Crystal record: CaIr2SiSn (I4mm)

CaIr2SiSn was derived from CaIr2SiGe (I4mm; itself a constructed crystal) by replacing Ge by Sn.

Method
Our DFT code relaxed the cell in r2SCAN, with our DFT code's soft PAW datasets, plane waves to 500 eV, Gaussian smearing of 0.1 eV. A copy was also relaxed with the hybrid HSE06 (our DFT code), PBEsol (our DFT code) and the machine-learned potential PET-OMAD-S.

Computing times, on virtual CPUs of a shared AMD EPYC server
Method | k-points | One run
r2SCAN (our DFT code) | 9×9×9 | 62 s on 1 CPU
PBEsol (our DFT code) | 9×9×9 | 42 s on 1 CPU
LAK (VASP) | 9×9×9 | not given
HSE06 (our DFT code) | 7×7×7 | 45 s on 4 CPUs
PET-OMAD-S | n/a | under 1 s on 1 CPU
One run is the wall time to compute the 5-atom cell from scratch, at fixed geometry with those k-points, plus any analysis of its bands, orbitals and charges, which differs between methods.

HSE06 tends to make a metal's bands too wide and its moments too large, so a GGA is often nearer to measurement. The density of states is a broadened average over interpolated bands, and can be 20% or more from the value at the Fermi level itself.

Structure
The crystal is tetragonal (I4mm). Its primitive cell in extended XYZ format, in Å:
5
Lattice="0 0 4.1977 0 -4.1977 0 5.4007 2.0988 2.0988" pbc="T T T"
Si 3.941 0 4.198
Ca 5.276 -2.099 2.099
Sn 1.279 -2.099 2.099
Ir 2.875 -2.099 4.198
Ir 2.875 0 2.099

Properties
Formation energy (eV/atom): r2SCAN gives −0.743, HSE06 gives −0.784, PBEsol gives −0.679, PET-OMAD-S gives −0.674
Volume per atom (Å³): r2SCAN gives 19.03, HSE06 gives 18.90, PBEsol gives 18.72, PET-OMAD-S gives 18.73
Bulk modulus (GPa): HSE06 gives 123, PBEsol gives 124, PET-OMAD-S gives 115
Density of states at E_F (states/eV per atom): r2SCAN gives 0.27, HSE06 gives 0.22, PBEsol gives 0.30
Shear modulus (GPa): HSE06 gives 73, PBEsol gives 66, PET-OMAD-S gives 59
Debye temperature from elasticity (K): HSE06 gives 336, PBEsol gives 320, PET-OMAD-S gives 302

It has no band gap in r2SCAN, and the states at the Fermi level are mainly Ir d and Sn p. It has none in HSE06 either.

Stability
At 0 K, r2SCAN finds no imaginary vibration at the zone centre.